Relaxed structures from a DFT study of the aqueous equilibrium [Cu(H2O)4]⁺ + S2O3²⁻ ⇌ [Cu(S2O3)(H2O)3]⁻ + H2O; ligand, in any protonation state: thiosulfate

They can include metastable forms and fragments. Learned potentials proposed many of the starting structures.

A dissolved species (1 Cu, 6 H, 6 O and 2 S atoms, charge -1, singlet), relaxed in B3LYP-D4 in a continuum of water:
15
pbc="F F F"
Cu 0.046 -0.904 0.753
S -1.859 -1.32 -0.3
S -1.965 0.432 -1.412
O -1.994 1.584 -0.472
O -0.759 0.513 -2.276
O -3.194 0.367 -2.215
O 1.511 -1.436 2.094
O 1.546 0.001 -0.888
O -0.101 1.347 1.485
H 1.688 -2.389 2.15
H 2.371 -1.033 1.888
H 0.785 0.205 -1.484
H 2.009 -0.734 -1.317
H -0.78 1.553 0.798
H 0.696 1.814 1.194

A dissolved species (1 Cu, 4 H, 5 O and 2 S atoms, charge -1, singlet), relaxed in B3LYP-D4 in a continuum of water:
12
pbc="F F F"
Cu -0.362 -0.9 0.611
S -2.08 0.392 0.204
S -1.109 2.112 -0.49
O -0.45 2.765 0.654
O -2.157 2.957 -1.085
O -0.105 1.705 -1.51
O 1.512 -0.16 -0.396
O 0.579 -2.497 1.426
H 1.838 -0.796 -1.051
H 1.055 0.548 -0.916
H 0.016 -3.239 1.698
H 1.263 -2.886 0.856

A dissolved species (1 Cu, 2 H, 4 O and 2 S atoms, charge -1, singlet), relaxed in B3LYP-D4 in a continuum of water:
9
pbc="F F F"
Cu -0.128 1.12 0.319
S -1.787 -0.256 0.158
S -0.739 -1.998 -0.394
O -1.789 -3.006 -0.621
O 0.021 -1.702 -1.621
O 0.15 -2.368 0.721
O 1.381 2.348 0.46
H 1.403 2.897 1.263
H 1.487 2.966 -0.284

A dissolved species (1 Cu, 6 H, 6 O and 2 S atoms, charge -1, singlet), relaxed in B3LYP-D4 in a continuum of water:
15
pbc="F F F"
Cu 0.122 -0.893 0.654
S -1.794 -1.262 -0.398
S -1.794 0.431 -1.604
O -0.578 0.401 -2.457
O -3.018 0.388 -2.417
O -1.769 1.631 -0.728
O 1.584 -1.442 1.991
O 1.673 -0.202 -1.023
O 0.135 1.428 1.229
H 2.033 -0.675 2.383
H 1.276 -1.967 2.746
H 0.934 0.028 -1.636
H 2.07 -1.001 -1.402
H -0.298 1.522 2.091
H -0.576 1.613 0.568

A dissolved species (1 Cu, 4 H, 5 O and 2 S atoms, charge -1, singlet), relaxed in B3LYP-D4 in a continuum of water:
12
pbc="F F F"
Cu -0.361 -0.911 0.599
S -2.091 0.363 0.19
S -1.136 2.101 -0.482
O -0.496 2.753 0.674
O -2.188 2.937 -1.081
O -0.116 1.715 -1.495
O 1.511 -0.144 -0.387
O 0.59 -2.5 1.419
H 1.844 -0.77 -1.047
H 1.049 0.565 -0.903
H 0.047 -3.282 1.608
H 1.346 -2.827 0.904

A dissolved species with 12 outer waters (1 Cu, 30 H, 18 O and 2 S atoms, charge -1, singlet), relaxed in B3LYP-D4 in a continuum of water:
51
pbc="F F F"
Cu 0.556 -0.659 0.046
S -1.414 -1.557 -0.428
S -2.076 -0.11 -1.75
O -1.154 -0.103 -2.913
O -3.443 -0.476 -2.156
O -2.05 1.218 -1.087
O 2.34 -0.784 1.038
O 1.51 0.136 -1.953
O 0.069 1.617 0.644
H 2.897 -0.054 0.666
H 2.181 -0.575 1.999
H 0.658 0.233 -2.423
H 1.896 -0.711 -2.298
H -0.277 1.485 1.558
H -0.716 1.627 0.055
O 1.716 -0.145 3.572
H 1.635 -0.91 4.16
H 0.805 0.234 3.508
O -2.678 -0.705 2.469
H -3.559 -0.294 2.27
H -2.333 -0.962 1.586
O 2.134 3.376 0.614
H 2.315 3.611 1.537
H 1.318 2.813 0.646
O -5.419 -1.346 -0.421
H -5.187 -2.249 -0.157
H -4.694 -1.067 -1.025
O 3.515 1.228 -0.397
H 3.145 2.055 0.001
H 2.853 0.982 -1.081
O -0.166 -2.591 -3.781
H -0.151 -2.552 -4.749
H -0.551 -1.731 -3.5
O 6.061 1.47 -1.419
H 5.15 1.375 -1.05
H 6.521 0.662 -1.148
O -5.078 0.388 1.731
H -5.263 -0.237 0.991
H -4.745 1.199 1.279
O 2.853 -3.237 -0.181
H 2.759 -2.407 0.34
H 3.774 -3.511 -0.055
O -4.007 2.531 0.337
H -3.515 3.15 0.898
H -3.317 2.056 -0.18
O 2.42 -2.285 -2.771
H 1.529 -2.543 -3.101
H 2.53 -2.712 -1.89
O -0.748 1.002 3.182
H -1.518 0.394 2.989
H -1.077 1.672 3.8

A dissolved species with 12 outer waters (1 Cu, 28 H, 17 O and 2 S atoms, charge -1, singlet), relaxed in B3LYP-D4 in a continuum of water:
48
pbc="F F F"
Cu -0.216 -0.45 0.169
S -2.053 0.757 0.23
S -1.496 2.428 -0.895
O -0.559 3.229 -0.08
O -2.736 3.167 -1.17
O -0.84 1.973 -2.143
O 0.836 -0.204 -1.819
O 0.956 -1.896 0.906
H 0.441 -0.982 -2.277
H 0.327 0.582 -2.114
H 0.959 -1.895 1.897
H 0.665 -2.785 0.567
O 1.069 -1.395 3.542
H 0.892 -2.029 4.253
H 2.024 -1.125 3.641
O -0.43 -2.521 -2.619
H -0.39 -2.901 -3.51
H -1.359 -2.201 -2.504
O 0.111 -4.074 -0.398
H -0.066 -3.604 -1.25
H 0.811 -4.713 -0.602
O -4.387 2.377 -3.357
H -3.89 2.7 -2.579
H -3.766 1.726 -3.751
O 3.801 0.82 1.283
H 2.97 1.354 1.314
H 3.643 0.154 0.573
O 1.506 2.259 1.573
H 0.918 1.812 2.225
H 0.887 2.569 0.881
O -0.35 0.982 3.246
H 0.091 0.118 3.421
H -0.947 0.808 2.494
O -2.322 0.586 -4.108
H -1.748 1.093 -3.495
H -2.597 -0.18 -3.563
O -2.859 -1.37 -2.165
H -3.687 -1.841 -1.98
H -2.725 -0.758 -1.408
O 3.178 -1.13 -0.596
H 2.545 -1.549 0.026
H 2.566 -0.674 -1.209
O 3.616 -0.524 3.63
H 4.274 -1.236 3.616
H 3.73 -0.048 2.761
O -1.315 3.852 2.604
H -1.087 3.674 1.669
H -0.994 3.063 3.071
